Relaxed structures from a DFT study of an ordered monolayer of the amine C12H27N (R-NH2 → RNH2*, R = dodecyl) on bare anatase TiO2(101)

They can include metastable forms, forms that only their symmetry keeps from distorting, and reference structures, such as a clean host or a free molecule. Many lattices were held, and may come from another functional. Learned potentials proposed many of the starting structures, and made any amorphous part.

A slab (24 C, 54 H, 2 N, 32 O and 16 Ti atoms), relaxed in rev-vdW-DF2 with the first 12 atoms held:
128
Lattice="1.8875 5.1237 0 -7.5501 0 0 0 0 48" pbc="T T F"
O -3.777 1.525 1
O -0.002 1.525 1
O -5.664 3.627 1.66
O -1.889 3.627 1.66
Ti -3.776 3.12 1.879
Ti -0.001 3.12 1.879
Ti -3.777 0.345 2.408
Ti -0.002 0.345 2.408
O -3.777 5.083 2.402
O -0.002 5.083 2.402
O -3.776 2.171 3.378
O -0.001 2.171 3.378
O -5.669 5.034 4.476
O -1.888 5.035 4.473
Ti -3.78 1.655 5.332
Ti -0.004 1.652 5.333
O -5.667 2.069 5.392
O -1.891 2.067 5.395
O -3.779 3.565 5.975
O -0.004 3.565 5.983
Ti -5.666 3.939 6.058
Ti -1.891 3.94 6.052
O -3.785 0.626 6.886
O 0.001 0.622 6.889
O -5.66 3.535 8.033
O -1.9 3.539 8.021
Ti -3.78 0.218 8.839
Ti -0.005 0.209 8.844
O -5.668 0.602 8.939
O -1.892 0.611 8.911
O -3.781 2.091 9.54
O -0.004 2.092 9.516
Ti -5.671 2.482 9.625
Ti -1.89 2.485 9.604
O -5.69 4.28 10.428
O -1.872 4.283 10.408
O -5.691 2.067 11.585
O -1.866 2.066 11.554
Ti -5.662 3.898 12.408
Ti -1.893 3.921 12.392
O -3.788 4.316 12.42
O 0.005 4.312 12.495
Ti -1.887 1.121 13.144
O -3.774 0.638 13.217
Ti -5.669 1.124 13.2
O -0.007 0.634 13.264
O -1.931 2.844 13.921
O -5.62 2.793 13.983
H -4.538 4.275 14.924
H -2.928 4.333 14.952
N -3.758 4.923 15.13
N -1.911 0.687 15.426
H -2.748 1.229 15.674
H -1.108 1.27 15.691
H -0.845 3.918 15.778
H 0.906 3.974 15.823
C 0.003 4.522 16.144
C -5.691 0.155 16.554
H -6.609 0.74 16.749
H -4.843 0.827 16.789
H -4.599 3.367 17.123
H -2.838 3.469 17.198
C -3.765 4.027 17.433
C -0.042 4.691 17.664
H -2.848 0.123 17.941
H -1.082 0.207 17.983
H -0.828 2.721 18.116
H 0.935 2.831 18.191
C 0.005 3.375 18.443
C -3.841 4.265 18.939
H -4.775 4.804 19.188
H -3.012 4.925 19.26
H -4.607 2.293 19.376
H -2.848 2.417 19.462
C -3.784 2.951 19.719
C -0.075 3.578 19.958
H -1.01 4.117 20.207
H 0.75 4.242 20.281
H -0.831 1.603 20.424
H -6.622 1.744 20.516
C -0.013 2.275 20.755
C -3.87 3.115 21.234
H -4.81 3.638 21.496
H -4.625 1.127 21.631
H -3.05 3.774 21.582
H -2.865 1.26 21.717
C -3.804 1.784 21.982
C -0.108 2.476 22.269
H -1.05 3.004 22.513
H 0.709 3.146 22.602
H -0.856 0.496 22.719
H -6.648 0.64 22.809
C -0.04 1.166 23.055
C -3.892 1.935 23.5
H -4.832 2.46 23.762
H -3.073 2.593 23.85
H -2.762 5.072 23.901
H -2.889 0.079 23.988
C -3.828 0.605 24.25
C -0.133 1.352 24.571
H -1.073 1.88 24.82
H 0.686 2.016 24.909
H 0.997 4.496 25.005
H -4.794 4.628 25.087
C -0.069 0.034 25.344
C -3.917 0.766 25.767
H -4.852 1.302 26.022
H -3.093 1.419 26.113
H -2.814 3.919 26.192
H -1.052 4.024 26.269
C -1.981 4.567 26.53
C -0.154 0.206 26.861
H -1.086 0.744 27.119
H -6.876 0.858 27.203
H 0.946 3.365 27.291
H -4.843 3.463 27.348
C -5.766 4.006 27.625
C -2.059 4.741 28.047
H -4.863 0.181 28.3
H -3.103 0.249 28.382
H -2.897 2.782 28.518
H -1.121 2.847 28.595
C -2.042 3.415 28.808
C -5.825 4.181 29.142
H 0.802 4.699 29.447
H -4.974 4.78 29.505
H -5.797 3.212 29.665
H -2.096 3.57 29.897

A slab (24 C, 54 H, 2 N, 32 O and 16 Ti atoms), relaxed in rev-vdW-DF2 with the first 12 atoms held:
128
Lattice="1.8875 5.1237 0 -7.5501 0 0 0 0 48" pbc="T T F"
O -3.777 1.525 1
O -0.002 1.525 1
O -5.664 3.627 1.66
O -1.889 3.627 1.66
Ti -3.776 3.12 1.879
Ti -0.001 3.12 1.879
Ti -3.777 0.345 2.408
Ti -0.002 0.345 2.408
O -3.777 5.083 2.402
O -0.002 5.083 2.402
O -3.776 2.171 3.378
O -0.001 2.171 3.378
O -5.665 5.031 4.476
O -1.889 5.035 4.466
Ti -0.001 1.645 5.336
Ti -3.779 1.66 5.339
O -5.666 2.064 5.393
O -1.888 2.064 5.39
O -3.777 3.563 5.971
O -0.002 3.564 5.977
Ti -1.887 3.946 6.024
Ti -5.667 3.938 6.057
O -3.783 0.615 6.885
O 0.005 0.612 6.891
O -5.659 3.513 8.031
O -1.896 3.525 8.002
Ti -3.78 0.194 8.857
Ti 0.003 0.165 8.856
O -5.664 0.564 8.943
O -1.888 0.575 8.907
O -3.778 2.065 9.514
O 0.001 2.069 9.498
Ti -1.881 2.468 9.533
Ti -5.671 2.455 9.63
O -5.676 4.24 10.435
O -1.873 4.228 10.422
O -1.877 1.979 11.487
O -5.673 1.988 11.574
Ti -1.898 3.816 12.439
Ti -5.651 3.786 12.452
O -3.773 4.226 12.455
O 0.001 4.172 12.5
Ti -1.88 1.024 12.984
O -3.753 0.514 13.233
Ti -5.666 1.012 13.196
O -0.022 0.542 13.26
O -1.938 2.626 13.907
O -5.589 2.704 13.959
N -5.691 0.233 15.306
H -3.887 4.331 15.269
H 0.339 3.413 15.451
H -3.642 0.195 15.738
H -6.57 0.617 15.719
H -1.206 1.717 15.825
H -4.442 1.74 16.015
C -4.555 0.65 16.15
N -0.458 1.812 16.523
C -0.009 3.218 16.477
H -0.845 3.908 16.688
H -5.55 2.91 17.214
H 1.407 4.561 17.327
H -0.889 1.621 17.434
C 1.108 3.507 17.466
C -4.718 0.317 17.635
H -2.807 4.341 17.779
H -5.718 0.649 17.967
H -2.648 0.599 18.221
H -3.628 2.069 18.276
C -3.647 0.984 18.504
C 0.736 3.284 18.933
H -0.281 3.679 19.128
H 0.691 2.202 19.167
H -4.797 3.614 19.645
H 1.738 5.054 19.639
C -5.821 3.969 19.87
C -3.852 0.798 20.01
H -4.877 1.12 20.279
H -1.912 4.845 20.265
H -1.812 1.252 20.596
H -2.892 2.649 20.578
C -2.839 1.577 20.855
C -6.107 3.783 21.356
H -6.044 2.709 21.62
H 0.401 4.089 21.576
H -7.1 0.533 21.939
H -4.103 4.286 21.996
C -5.143 4.587 22.225
C -3.05 1.442 22.365
H -4.089 1.732 22.617
H -2.955 0.378 22.66
H -1.036 1.996 22.945
H -2.17 3.348 22.884
C -2.076 2.287 23.19
C -5.39 4.455 23.725
H -5.281 3.394 24.026
H 1.112 4.728 23.953
H -6.445 1.255 24.237
H -3.396 5.052 24.316
C -6.331 0.199 24.552
C -2.288 2.185 24.703
H -3.335 2.451 24.946
H -2.162 1.132 25.023
H -1.464 4.128 25.18
H -0.29 2.811 25.261
C -1.337 3.076 25.505
C -6.558 0.096 26.058
H -0.061 0.348 26.288
H -4.535 4.168 26.38
H -5.775 2.05 26.541
H -4.577 0.755 26.63
C -5.631 1.001 26.867
C -1.54 2.992 27.019
H -2.589 3.247 27.266
H -1.397 1.945 27.353
H 0.448 3.658 27.547
H -0.751 4.951 27.48
C -0.598 3.904 27.808
C -5.848 0.906 28.377
H -6.91 1.114 28.603
H -3.782 4.988 28.704
H -5.151 2.907 28.89
H -3.887 1.657 28.971
C -4.953 1.858 29.169
C -0.788 3.808 29.321
H -1.815 4.081 29.613
H -0.604 2.782 29.68
H -0.098 4.477 29.86
H -5.116 1.765 30.254

A slab (24 C, 54 H, 2 N, 32 O and 16 Ti atoms), relaxed in rev-vdW-DF2 with the first 12 atoms held:
128
Lattice="1.8875 5.1237 0 -7.5501 0 0 0 0 48" pbc="T T F"
O -3.777 1.525 1
O -0.002 1.525 1
O -5.664 3.627 1.66
O -1.889 3.627 1.66
Ti -3.776 3.12 1.879
Ti -0.001 3.12 1.879
Ti -3.777 0.345 2.408
Ti -0.002 0.345 2.408
O -3.777 5.083 2.402
O -0.002 5.083 2.402
O -3.776 2.171 3.378
O -0.001 2.171 3.378
O -5.664 5.035 4.474
O -1.889 5.034 4.477
Ti -3.777 1.655 5.335
Ti -0.004 1.658 5.334
O -5.664 2.07 5.393
O -1.89 2.07 5.394
O -3.777 3.566 5.981
O -0.003 3.566 5.978
Ti -5.663 3.942 6.051
Ti -1.888 3.943 6.057
O -3.777 0.623 6.89
O -0.004 0.626 6.887
O -5.668 3.539 8.023
O -1.89 3.536 8.035
Ti -0.007 0.213 8.844
Ti -3.777 0.21 8.851
O -5.667 0.603 8.926
O -1.892 0.606 8.931
O -3.777 2.092 9.526
O -0.006 2.089 9.534
Ti -5.665 2.482 9.604
Ti -1.891 2.487 9.622
O -5.671 4.278 10.416
O -1.885 4.278 10.43
O -5.656 2.058 11.552
O -1.902 2.061 11.59
Ti -5.662 3.897 12.397
Ti -1.875 3.902 12.424
O -3.774 4.303 12.447
O -0.003 4.297 12.466
Ti -5.677 1.105 13.144
O -0.007 0.634 13.218
Ti -1.916 1.141 13.198
O -3.773 0.628 13.256
O -5.667 2.795 13.94
O -1.88 2.811 13.986
H 0.178 4.147 14.891
N -5.665 0.027 15.218
H -4.517 4.433 15.205
H -2.89 4.633 15.245
H -0.657 0.187 15.342
N 0.23 5.1 15.284
H -6.658 1.658 16.057
H -4.917 1.683 16.212
C -5.791 1.015 16.296
H -1.389 4.79 16.59
C -0.333 5.099 16.645
H -2.849 2.032 16.969
H -1.113 1.774 17.113
H 0.175 4.329 17.266
C -2.093 1.324 17.356
C -5.912 0.519 17.737
H -4.939 5.028 17.864
H -3.17 4.988 17.992
H 0.717 2.349 18.419
H -5.071 2.375 18.432
C -5.945 1.735 18.667
C -2.214 1.151 18.874
H -3.145 0.601 19.111
H -1.388 0.496 19.219
H -3.069 3.065 19.429
H -1.302 3.053 19.386
C -2.184 2.45 19.681
C -5.945 1.447 20.166
H -6.818 0.82 20.434
H -5.049 0.855 20.433
H 0.67 3.314 20.729
H -5.118 3.382 20.653
C -5.964 2.744 20.978
C -2.146 2.201 21.192
H -1.238 1.617 21.442
H -3.003 1.56 21.478
H -1.339 4.142 21.716
H -3.101 4.041 21.81
C -2.172 3.481 22.029
C -5.887 2.551 22.492
H -4.959 2.005 22.748
H -6.722 1.905 22.828
H -5.099 4.523 22.902
H 0.691 4.416 23.005
C -5.925 3.875 23.256
C -2.078 3.231 23.536
H -2.903 2.562 23.85
H -1.143 2.684 23.762
H -3.197 0.067 24.038
H -3.068 5.059 24.136
C -2.128 4.518 24.361
C -5.824 3.715 24.773
H -4.886 3.184 25.025
H 0.905 3.063 25.128
H -6.935 0.572 25.168
H -1.145 0.456 25.263
C 1.678 5.047 25.523
C -2.027 4.29 25.87
H -1.089 3.748 26.098
H -2.848 3.622 26.197
H -4.894 1.01 26.442
H -3.133 1.124 26.357
C -3.961 0.462 26.68
C 1.77 4.899 27.042
H -4.846 4.367 27.305
H -6.88 1.749 27.436
H 0.945 4.253 27.399
H -1.09 1.651 27.493
C -0.167 1.114 27.782
C -3.874 0.249 28.192
H -1.066 4.807 28.428
H -2.826 4.729 28.517
H -3.037 2.198 28.704
H -4.812 2.131 28.78
C -3.892 1.558 28.981
C -0.11 0.97 29.302
H -6.734 0.465 29.62
H -0.958 0.373 29.676
H -0.146 1.95 29.804
H -3.838 1.382 30.067

A slab (24 C, 54 H, 2 N, 48 O and 24 Ti atoms), relaxed in rev-vdW-DF2 with the first 18 atoms held:
152
Lattice="-9.4376 5.1237 0 -1.8875 -5.1237 0 0 0 48" pbc="T T F"
O -1.889 -3.598 1
O -7.552 1.525 1
O -3.777 1.525 1
O -7.552 -1.496 1.66
O -3.777 -1.496 1.66
O -9.44 3.627 1.66
Ti -5.664 -2.004 1.878
Ti -1.889 -2.004 1.878
Ti -7.551 3.12 1.878
Ti -1.89 -4.779 2.408
O -9.439 -0.04 2.402
O -5.664 -0.04 2.402
O -1.889 -0.04 2.402
Ti -7.552 0.345 2.408
Ti -3.777 0.345 2.408
O -5.664 -2.953 3.378
O -1.889 -2.953 3.378
O -7.552 2.171 3.378
O -7.549 -0.093 4.477
O -3.778 -0.092 4.482
O -9.438 5.036 4.466
Ti -1.891 -3.458 5.335
Ti -7.548 1.647 5.335
Ti -3.776 1.647 5.338
O -3.779 -3.057 5.397
O -9.437 2.068 5.389
O -5.663 2.064 5.397
O -5.664 -1.562 5.984
O -1.891 -1.56 5.977
O -7.549 3.564 5.978
Ti -9.435 3.946 6.024
Ti -7.551 -1.185 6.058
Ti -3.782 -1.182 6.065
O -1.894 -4.502 6.881
O -7.547 0.615 6.891
O -3.776 0.617 6.898
O -7.543 -1.602 8.036
O -3.781 -1.6 8.044
O -9.442 3.536 7.998
Ti -1.895 -4.907 8.843
Ti -7.545 0.181 8.855
Ti -3.778 0.185 8.863
O -9.437 0.59 8.908
O -5.663 0.582 8.94
O -1.893 0.587 8.939
O -5.665 -3.051 9.549
O -1.89 -3.044 9.515
O -7.548 2.081 9.504
Ti -9.429 2.482 9.533
Ti -3.783 -2.654 9.639
Ti -5.665 2.465 9.63
O -7.554 -0.87 10.436
O -3.784 -0.869 10.445
O -9.436 4.256 10.405
O -9.426 2.031 11.49
O -3.77 -3.097 11.596
O -5.686 2.011 11.585
Ti -7.562 -1.295 12.438
Ti -3.784 -1.274 12.449
Ti -9.445 3.885 12.406
O -9.442 -0.883 12.454
O -5.671 -0.868 12.481
O -1.895 -0.851 12.46
Ti -9.43 1.101 13.004
O -1.858 -4.543 13.223
Ti -3.778 -4.055 13.205
Ti -5.675 1.055 13.201
O -7.591 0.581 13.251
O -3.782 0.582 13.293
O -9.472 2.72 13.898
O -3.773 -2.371 13.993
O -5.658 2.743 13.974
H -1.043 -0.76 15.112
H -6.649 -0.655 15.087
N -1.746 -0.015 15.235
H -2.644 -0.506 15.327
N -5.876 0.004 15.258
H -5.051 -0.587 15.426
H -1.62 -3.318 15.601
H -4.37 1.999 16.041
H -6.856 1.662 16.095
C -3.344 -4.323 16.432
H -3.99 -3.432 16.383
C -6.152 0.877 16.421
C -1.893 -3.866 16.518
H -10.658 0.378 16.582
C -4.846 1.491 16.9
H -9.329 3.168 17.118
H -6.632 0.31 17.243
H -4.168 0.666 17.198
H -1.72 0.25 17.357
H -2.36 -2.081 17.633
C -1.706 -2.969 17.743
H -4.992 -1.655 17.663
H -7.506 -1.808 17.781
C -9.712 2.624 18.003
H -9.049 1.745 18.126
C -4.973 2.464 18.071
C -5.488 -2.153 18.52
H -2.076 -3.496 18.645
H -9.703 -0.555 18.715
H -4.849 -3.023 18.765
H -5.481 1.97 18.923
H -0.871 -0.748 19.123
H -3.605 -0.267 19.225
C -9.629 3.51 19.248
H -6.12 -0.316 19.488
C -8.23 4.02 19.584
C -5.494 -1.201 19.713
H -7.552 3.16 19.751
C -4.084 -0.751 20.099
H -10.027 2.947 20.116
H -3.465 -1.642 20.322
H -8.271 0.854 20.326
H -5.973 -1.698 20.58
H -10.772 0.666 20.647
C -10.099 -0.197 20.817
H -2.151 1.138 20.788
H -4.656 1.098 21.069
C -8.707 0.311 21.189
C -4.039 0.204 21.289
H -8.038 -0.553 21.37
C -2.623 0.643 21.661
H -8.641 4.378 21.678
H -2.003 -0.25 21.87
H -6.863 2.265 21.933
H -4.514 -0.279 22.165
H -9.366 2.087 22.237
H -2.594 -2.572 22.375
C -8.698 1.222 22.417
H -5.101 -2.652 22.652
C -7.305 1.725 22.795
C -4.47 -3.537 22.863
H -6.64 0.86 22.982
C -3.065 -3.074 23.243
H -9.135 0.679 23.278
H -2.431 -3.955 23.463
H -7.321 -1.45 23.55
H -3.048 1.087 23.734
H -7.959 3.505 23.834
H -1.161 -1.148 23.971
C -7.297 2.639 24.021
H -3.693 -1.254 24.222
C -3.052 -2.127 24.444
C -5.897 3.129 24.39
H -5.234 2.283 24.638
C -1.648 -1.656 24.821
H -7.74 2.099 24.878
H -1.008 -2.507 25.105
H -3.519 -2.634 25.309
H -7.804 -1.317 25.259
H -1.666 -0.951 25.667

A slab (24 C, 54 H, 2 N, 48 O and 24 Ti atoms), relaxed in rev-vdW-DF2 with the first 18 atoms held:
152
Lattice="-5.6626 -5.1237 0 5.6626 -5.1237 0 0 0 48" pbc="T T F"
O -0.002 -8.722 1
O -1.889 -3.598 1
O 1.886 -3.598 1
O -1.889 -6.62 1.66
O 1.886 -6.62 1.66
O -0.002 -1.496 1.66
Ti -0.001 -7.128 1.878
Ti -1.889 -2.004 1.878
Ti 1.886 -2.004 1.878
Ti -0.002 -9.903 2.408
O -3.777 -5.164 2.402
O -0.002 -5.164 2.402
O 3.773 -5.164 2.402
Ti -1.89 -4.779 2.408
Ti 1.885 -4.779 2.408
O -0.001 -8.077 3.378
O -1.889 -2.953 3.378
O 1.886 -2.953 3.378
O -1.887 -5.213 4.477
O 1.885 -5.213 4.477
O -0.002 -0.085 4.469
Ti -0.001 -8.577 5.337
Ti -1.89 -3.47 5.335
Ti 1.887 -3.47 5.336
O -1.89 -8.175 5.392
O 1.887 -8.175 5.392
O -0.001 -3.052 5.392
O -3.777 -6.68 5.978
O -0.001 -6.681 5.985
O 3.774 -6.679 5.978
Ti -0.001 -1.173 6.029
Ti -1.893 -6.302 6.058
Ti 1.891 -6.301 6.059
O -0.001 -9.618 6.886
O -1.894 -4.5 6.89
O 1.892 -4.502 6.891
O -1.888 -6.715 8.033
O 1.885 -6.717 8.036
O -0.002 -1.579 8.004
Ti -0.001 -10.021 8.848
Ti -1.891 -4.93 8.855
Ti 1.887 -4.934 8.859
O -3.774 -4.529 8.935
O -0.001 -4.525 8.912
O 3.773 -4.53 8.935
O -0.001 -8.165 9.535
O -1.889 -3.035 9.516
O 1.886 -3.035 9.511
Ti -0.001 -2.633 9.541
Ti -1.897 -7.771 9.625
Ti 1.894 -7.769 9.632
O -1.877 -5.981 10.433
O 1.875 -5.984 10.436
O 0.002 -0.859 10.413
O 0.002 -3.08 11.501
O -1.903 -8.218 11.574
O 1.897 -8.223 11.585
Ti -1.873 -6.401 12.435
O 3.765 -5.967 12.447
Ti 0 -1.209 12.407
Ti 1.889 -6.412 12.452
O -3.768 -5.977 12.462
O 0.005 -6 12.479
Ti -0.005 -4.005 13.016
Ti -3.76 -4.061 13.198
Ti 3.735 -4.046 13.191
O -0.004 -9.659 13.259
O -1.849 -4.537 13.259
O 1.85 -4.53 13.265
O -0.022 -2.381 13.911
O -1.903 -7.489 13.968
O 1.925 -7.507 13.975
H 4.062 -6.023 15.01
H -2.843 -5.773 15.107
N 3.772 -5.06 15.237
N -3.632 -5.128 15.255
H -4.452 -5.739 15.369
H 1.807 -5.658 15.631
H 1.768 -3.17 15.567
H 4.562 -4.611 15.71
H 0.545 -8.165 16.066
C 2.597 -5.081 16.137
H -2.674 -3.528 16.223
C -3.422 -4.303 16.467
C 2.11 -3.68 16.483
C 0.929 -8.784 16.899
H 2.954 -3.082 16.878
H 0 -1.858 17.034
H 0.2 -9.6 17.082
H 2.848 -5.624 17.07
H 0.143 -4.325 17.133
H -3.015 -4.916 17.296
C 0.988 -3.718 17.519
H -0.667 -6.668 17.704
C 0.478 -2.332 17.914
H 1.762 -7.154 18.069
C 1.006 -7.954 18.178
H 1.342 -1.693 18.187
H 1.348 -4.239 18.429
C -0.351 -7.339 18.528
H -1.108 -8.147 18.57
H 4.212 -5.572 18.712
H -1.394 -2.965 18.805
H 1.347 -8.594 19.014
C -0.506 -2.362 19.083
H -2.059 -5.305 19.351
C -0.956 -0.978 19.55
H 0.366 -5.761 19.833
H -0.066 -0.371 19.812
C -0.383 -6.577 19.851
H -0.034 -2.893 19.934
H -2.51 -6.816 20.158
C -1.762 -5.997 20.164
H 2.697 -4.306 20.343
H 2.891 -6.797 20.502
H -0.078 -7.257 20.669
C 3.756 -6.149 20.746
H -3.531 -4.013 21.013
C 3.248 -4.776 21.183
H 4.11 -4.111 21.391
C -1.836 -5.263 21.502
H -1.103 -4.432 21.509
H -1.393 -1.515 21.596
H -3.961 -5.548 21.783
C -3.229 -4.716 21.814
H 1.188 -3.057 21.966
H 1.51 -5.538 22.223
H -1.525 -5.952 22.311
C 2.342 -4.833 22.413
H 0.637 -7.884 22.678
C 1.769 -3.473 22.814
H 2.599 -2.762 22.992
C -3.328 -4.008 23.165
H -2.607 -3.169 23.196
H 2.911 -5.256 23.265
H 0.206 -9.441 23.398
C 0.931 -8.606 23.465
H -0.286 -1.736 23.624
H 0.048 -4.242 23.872
H -3.019 -4.706 23.968
C 0.876 -3.532 24.054
H -0.934 -6.696 24.375
C 0.309 -2.168 24.447
H 1.117 -1.455 24.679
C 0.801 -7.936 24.833
H 1.509 -7.088 24.89
H 1.456 -3.949 24.899
H -1.339 -8.278 25.083
C -0.617 -7.445 25.12
H -0.345 -2.236 25.33
H 1.114 -8.651 25.617
H -0.695 -6.978 26.114

A slab (24 C, 54 H, 2 N, 48 O and 24 Ti atoms), relaxed in rev-vdW-DF2 with the first 18 atoms held:
152
Lattice="-9.4376 5.1237 0 -1.8875 -5.1237 0 0 0 48" pbc="T T F"
O -1.889 -3.598 1
O -7.552 1.525 1
O -3.777 1.525 1
O -7.552 -1.496 1.66
O -3.777 -1.496 1.66
O -9.44 3.627 1.66
Ti -5.664 -2.004 1.878
Ti -1.889 -2.004 1.878
Ti -7.551 3.12 1.878
Ti -1.89 -4.779 2.408
O -9.439 -0.04 2.402
O -5.664 -0.04 2.402
O -1.889 -0.04 2.402
Ti -7.552 0.345 2.408
Ti -3.777 0.345 2.408
O -5.664 -2.953 3.378
O -1.889 -2.953 3.378
O -7.552 2.171 3.378
O -7.55 -0.09 4.467
O -3.776 -0.094 4.477
O -9.44 5.031 4.477
Ti -1.891 -3.475 5.334
Ti -3.774 1.645 5.336
Ti -7.553 1.662 5.336
O -3.777 -3.062 5.396
O -9.441 2.064 5.395
O -5.663 2.066 5.39
O -5.663 -1.562 5.98
O -1.89 -1.563 5.978
Ti -7.548 -1.178 6.026
O -7.553 3.563 5.974
Ti -3.777 -1.186 6.058
Ti -9.444 3.938 6.056
O -1.893 -4.508 6.894
O -7.555 0.618 6.882
O -3.773 0.612 6.891
O -7.554 -1.593 8.002
O -3.768 -1.606 8.036
O -9.447 3.52 8.03
Ti -7.555 0.207 8.849
Ti -1.894 -4.938 8.85
Ti -3.773 0.173 8.856
O -9.443 0.582 8.929
O -5.663 0.584 8.91
O -1.89 0.576 8.943
O -1.893 -3.055 9.544
O -5.663 -3.048 9.501
O -7.551 2.075 9.508
Ti -5.654 2.478 9.54
Ti -3.781 -2.662 9.634
Ti -9.445 2.461 9.617
O -7.546 -0.875 10.413
O -3.79 -0.874 10.438
O -9.439 4.248 10.427
O -5.649 2.019 11.501
O -3.817 -3.114 11.586
O -9.421 2.016 11.569
Ti -7.557 -1.254 12.424
Ti -3.776 -1.302 12.446
O -1.899 -0.88 12.445
Ti -9.45 3.849 12.411
O -9.441 -0.863 12.454
O -5.665 -0.891 12.475
Ti -5.659 1.087 13.016
O -1.898 -4.547 13.243
Ti -3.801 -4.063 13.208
O -7.526 0.57 13.243
Ti -9.449 1.063 13.174
O -3.808 0.568 13.277
O -5.702 2.703 13.912
O -3.737 -2.396 13.981
O -9.462 2.751 13.96
H -1.8 -1.04 14.868
H -8.587 -0.635 15.198
N -1.887 -0.074 15.219
N -9.394 0.004 15.223
H -8.332 4.514 15.218
H -3.929 -0.106 15.683
H -0.992 0.144 15.669
H -7.565 1.885 15.719
C -2.974 -0.017 16.224
H -10.021 1.73 16.236
H -5.073 -2.99 16.431
C -9.342 0.878 16.413
C -7.929 1.401 16.643
H -7.253 0.544 16.839
H -2.734 -3.283 16.935
H -2.896 -0.889 16.898
C -2.924 1.261 17.057
H -7.847 -1.856 17.244
H -9.699 0.347 17.317
H -8.474 3.273 17.58
C -3.441 -3.646 17.706
H -3.7 1.179 17.841
C -7.856 2.382 17.813
H -1.151 0.507 18.065
C -6.427 2.816 18.142
H -5.825 1.914 18.366
H -1.426 -1.957 18.46
H -3.942 -1.722 18.574
H -8.315 1.93 18.714
H -6.305 -0.494 18.771
C -3.427 -2.656 18.87
H -8.82 -0.434 19.111
C -2.004 -2.336 19.327
C -8.222 -1.341 19.323
H -1.498 -3.273 19.634
H -4.011 -3.069 19.715
C -6.789 -0.932 19.667
H -6.202 -1.836 19.914
H -9.381 4.533 19.968
H -2.445 -0.389 20.159
H -6.804 3.319 20.212
H -4.78 0.909 20.319
C -1.92 -1.317 20.461
H -7.29 0.966 20.581
C -6.707 0.057 20.829
C -0.482 -0.981 20.854
H -9.39 3.213 21.141
C -5.279 0.459 21.202
H -2.466 -1.7 21.346
H -4.696 -0.449 21.447
H -9.733 0.761 21.479
H -2.795 -4.161 21.707
H -7.204 -0.382 21.716
H -5.184 -2.812 21.896
C -0.378 0.033 21.993
H -5.812 2.339 22.132
C -10.261 0.367 22.371
C -5.219 1.436 22.377
H -9.728 -0.564 22.648
C -3.804 1.858 22.77
H -0.912 -0.357 22.882
H -3.21 0.962 23.035
H -8.183 2.1 22.973
H -1.237 -2.817 23.238
H -5.716 0.979 23.254
H -3.722 -1.393 23.496
C -10.142 1.376 23.513
H -6.26 -1.385 23.669
C -5.667 -2.279 23.939
C -8.694 1.708 23.872
H -8.164 0.773 24.137
C -4.253 -1.861 24.342
H -10.663 0.982 24.408
H -3.659 -2.732 24.663
H -6.182 -2.735 24.806
H -9.093 3.652 24.777
C -8.568 2.712 25.016
H -4.263 -1.136 25.172
H -7.515 2.96 25.225
H -9.01 2.314 25.944

A slab (12 C, 27 H, 1 N, 32 O and 16 Ti atoms), relaxed in rev-vdW-DF2 with the first 12 atoms held:
88
Lattice="1.8875 5.1237 0 -7.5501 0 0 0 0 48" pbc="T T F"
O -3.777 1.525 1
O -0.002 1.525 1
O -5.664 3.627 1.66
O -1.889 3.627 1.66
Ti -3.776 3.12 1.878
Ti -0.001 3.12 1.878
Ti -3.777 0.345 2.408
Ti -0.002 0.345 2.408
O -3.777 5.083 2.402
O -0.002 5.083 2.402
O -3.776 2.171 3.378
O -0.001 2.171 3.378
O -5.665 5.035 4.468
O -1.89 5.032 4.478
Ti -3.777 1.648 5.336
Ti -0.004 1.664 5.339
O -5.664 2.067 5.391
O -1.892 2.067 5.394
O -3.778 3.567 5.979
O -0.003 3.564 5.977
Ti -5.663 3.95 6.027
Ti -1.894 3.942 6.06
O -3.772 0.615 6.893
O -0.009 0.618 6.886
O -5.667 3.53 8.006
O -1.891 3.518 8.037
Ti -3.775 0.174 8.86
Ti -0.006 0.201 8.857
O -5.665 0.582 8.914
O -1.892 0.575 8.944
O -3.777 2.073 9.518
O -0.006 2.073 9.512
Ti -5.66 2.478 9.544
Ti -1.897 2.461 9.634
O -5.659 4.24 10.421
O -1.893 4.245 10.44
O -5.675 1.997 11.497
O -1.888 2 11.59
Ti -5.674 3.838 12.445
Ti -1.884 3.816 12.452
O -3.776 4.205 12.474
O 0 4.248 12.475
Ti -5.653 1.05 13.003
Ti -1.878 1.045 13.21
O 0.02 0.532 13.277
O -3.799 0.563 13.258
O -5.678 2.657 13.903
O -1.841 2.735 13.978
H -0.775 4.47 15.182
N -2.082 0.187 15.324
H 0.257 1.548 15.547
H 1.539 4.196 15.627
H -2.678 0.881 15.793
C 0.971 4.965 16.172
C -0.018 1.033 16.481
H -4.949 2.125 16.574
H -3.918 4.909 16.621
H -0.563 1.774 17.097
H 0.627 4.504 17.121
C -6.31 0.57 17.221
C -5.31 1.686 17.525
H -2.686 2.693 17.727
H -3.628 0.357 17.859
H -5.825 2.506 18.061
H -6.602 0.076 18.17
C -4.128 1.205 18.368
C -3.103 2.297 18.676
H -0.524 3.302 18.931
H -1.463 0.95 19.112
H -3.616 3.153 19.154
H -4.51 0.788 19.321
C -1.964 1.821 19.579
C -0.924 2.899 19.883
H -5.879 3.884 20.1
H -6.825 1.544 20.232
H -1.414 3.753 20.387
H -2.388 1.446 20.532
C 0.236 2.396 20.743
C -6.27 3.47 21.051
H -3.651 4.447 21.22
H -4.63 2.102 21.383
H 0.792 4.318 21.57
H -0.163 1.989 21.693
C -5.099 2.962 21.895
C -4.048 4.039 22.165
H -3.196 3.645 22.743
H -4.477 4.882 22.73
H -5.485 2.571 22.855
